Relaxed point defects in KNiH9C2O10 (P-1)

Each is one defect in a periodic cell, named by the atoms that it adds and removes. Nearby atoms may have rearranged, and its site needn't be the most stable one. Unless it was free, the lattice is the bulk crystal's, which may come from another functional.

One O vacancy (C10H45K5Ni5O49, net moment 10 μB), relaxed in r2SCAN+U:
114
Lattice="-7.3502 -2.9684 6.1867 -8.6605 6.3058 0.0061 6.6557 -15.9459 -6.0045" pbc="T T T"
H 2.382 -12.935 -5.907
O 3.006 -13.749 -5.611
H 0.836 -10.867 -5.264
C 3.907 -13.338 -4.712
O 0.343 -10.241 -4.66
H 4.215 -15.732 -4.473
O 4.854 -14.122 -4.451
H 0.886 -9.442 -4.526
O 3.712 -12.195 -4.195
O -1.66 -12.197 -4.141
H 0.662 -13.3 -3.515
H -2.665 -7.004 -3.507
H 1.945 -12.377 -3.404
H -1.395 -6.072 -3.436
O 1.1 -12.594 -2.97
O -2.219 -6.302 -2.967
Ni -3.663 -4.811 -2.982
O -5.15 -3.336 -2.99
Ni 2.926 -17.411 -2.876
O 1.472 -15.933 -2.893
Ni -0.376 -11.128 -2.942
O -1.831 -9.652 -2.908
H -2.677 -9.859 -2.468
H 2.684 -9.863 -2.523
H 0.657 -16.162 -2.398
H 1.944 -15.241 -2.354
H -1.371 -8.954 -2.363
H -4.681 -2.643 -2.44
O 0.926 -10.051 -1.771
O -2.398 -3.74 -1.782
O -4.445 -10.077 -1.669
O -0.239 -8.144 -1.492
O -3.596 -1.853 -1.505
O -2.257 -14.473 -1.385
H -1.586 -12.946 -1.37
O -5.578 -8.144 -1.436
H -4.919 -6.589 -1.404
H 0.443 -6.592 -1.443
O -1.109 -12.073 -1.29
O -4.436 -5.726 -1.318
O 0.956 -5.749 -1.342
O -6.704 -11.916 -1.231
C 0.724 -8.925 -1.188
C -2.609 -2.609 -1.213
C -4.62 -8.926 -1.125
C -1.265 -15.239 -1.049
H -1.584 -11.488 -0.666
H -4.922 -5.144 -0.698
H 0.465 -5.148 -0.744
H -6.386 -11.628 -0.359
O -1.761 -2.219 -0.305
O -3.76 -8.545 -0.224
O -7.104 -2.255 -0.25
O -0.448 -14.865 -0.144
K -3.907 -12.799 0.14
K -7.382 -6.446 0.068
K -2.027 -6.358 0.063
H -0.951 -3.259 0.088
K -5.354 -0.093 0.088
H -2.966 -9.593 0.178
H -6.31 -3.283 0.154
O -8.967 2.231 0.381
O -2.326 -10.409 0.478
O -5.662 -4.097 0.459
H -7.756 -10.232 0.777
H -4.479 -7.513 0.845
H -7.807 -1.201 0.817
H -2.466 -1.224 0.8
H -9.771 -7.572 0.854
O -5.843 -10.703 1.293
C -8.092 2.631 1.308
C -6.862 -9.961 1.364
C -10.085 -3.687 1.38
C -4.782 -3.69 1.374
O -8.275 -0.591 1.445
O -2.942 -0.627 1.437
O -10.238 -6.952 1.513
O -4.965 -6.914 1.472
H -7.77 0.248 1.541
H -9.749 -6.106 1.602
H -4.474 -6.066 1.57
O -9.123 -4.46 1.624
O -3.825 -4.467 1.635
O -7.127 1.859 1.551
O -10.289 -2.552 1.913
O -4.991 -2.558 1.912
O -6.977 -8.903 2.032
H -4.608 -9.936 2.426
H -8.009 -3.656 2.557
H -11.384 2.626 2.619
H -12.015 -2.728 2.682
H -6.723 -2.74 2.704
H -10.108 3.546 2.737
O -4.219 -9.289 3.054
O -7.574 -2.965 3.124
Ni -9.011 -1.459 3.141
Ni -5.666 -7.789 3.175
O -7.142 -6.329 3.207
O -10.452 0.026 3.151
O -10.952 3.329 3.173
H -11.292 -0.176 3.604
H -7.991 -6.523 3.651
H -6.688 -5.615 3.731
H -9.957 0.699 3.72
O -13.056 -0.405 4.384
O -7.739 -0.434 4.368
O -14.212 1.516 4.625
H -10.306 -3.262 4.697
O -9.82 -2.401 4.778
H -13.602 3.063 4.779
C -13.256 0.734 4.94
H -10.29 -1.815 5.404
O -12.423 1.115 5.871
K -7.388 -2.939 6
